Relaxed crystal structures

EuPt2H6 (P4/mmm), relaxed in r2SCAN:
{"group": "P4/mmm", "cell": {"a": 3.661, "c": 7.097}, "sites": [["Eu", "1a", 0, 0, 0], ["Pt", "2h", 0.5, 0.5, 0.2582], ["H", "1c", 0.5, 0.5, 0], ["H", "1d", 0.5, 0.5, 0.5], ["H", "4i", 0, 0.5, 0.265]]}

EuNi5H3 (P6mm), relaxed in r2SCAN:
{"group": "P6mm", "cell": {"a": 5.101, "c": 4.144}, "sites": [["Eu", "1a", 0, 0, 0], ["Ni", "2b", "1/3", "2/3", 0.0352], ["Ni", "3c", 0.5, 0, 0.4983], ["H", "3c", 0.5, 0, 0.8826]]}

EuNi2Pt3H3 (P6mm), relaxed in r2SCAN:
{"group": "P6mm", "cell": {"a": 5.5, "c": 4.187}, "sites": [["Eu", "1a", 0, 0, 0], ["Ni", "2b", "1/3", "2/3", -0.0041], ["Pt", "3c", 0.5, 0, 0.4778], ["H", "3c", 0.5, 0, 0.8989]]}

EuPt5H3 (P6mm), relaxed in r2SCAN:
{"group": "P6mm", "cell": {"a": 5.534, "c": 4.752}, "sites": [["Eu", "1a", 0, 0, 0], ["Pt", "2b", "1/3", "2/3", -0.1016], ["Pt", "3c", 0.5, 0, 0.3651], ["H", "3c", 0.5, 0, 0.7252]]}

EuPaCo2H6 (P4/mmm), relaxed in r2SCAN:
{"group": "P4/mmm", "cell": {"a": 3.539, "c": 7.423}, "sites": [["Eu", "1a", 0, 0, 0], ["Pa", "1b", 0, 0, 0.5], ["Co", "2h", 0.5, 0.5, 0.2492], ["H", "1c", 0.5, 0.5, 0], ["H", "1d", 0.5, 0.5, 0.5], ["H", "4i", 0, 0.5, 0.253]]}

EuPt5H4 (Cmmm), relaxed in r2SCAN:
{"group": "Cmmm", "cell": {"a": 9.697, "b": 5.662, "c": 4.559}, "sites": [["Eu", "2a", 0, 0, 0], ["Pt", "4g", 0.3578, 0, 0], ["Pt", "2c", 0.5, 0, 0.5], ["Pt", "4f", 0.25, 0.25, 0.5], ["H", "4e", 0.25, 0.25, 0], ["H", "4h", 0.1451, 0, 0.5]]}

EuTc5H4 (Cmmm), relaxed in r2SCAN:
{"group": "Cmmm", "cell": {"a": 9.179, "b": 5.819, "c": 4.366}, "sites": [["Eu", "2a", 0, 0, 0], ["Tc", "4g", 0.3663, 0, 0], ["Tc", "2c", 0.5, 0, 0.5], ["Tc", "4f", 0.25, 0.25, 0.5], ["H", "4e", 0.25, 0.25, 0], ["H", "4h", 0.1305, 0, 0.5]]}

EuPtH3 (Pm-3m), relaxed in r2SCAN:
{"group": "Pm-3m", "cell": {"a": 3.794}, "sites": [["Eu", "1a", 0, 0, 0], ["Pt", "1b", 0.5, 0.5, 0.5], ["H", "3c", 0, 0.5, 0.5]]}
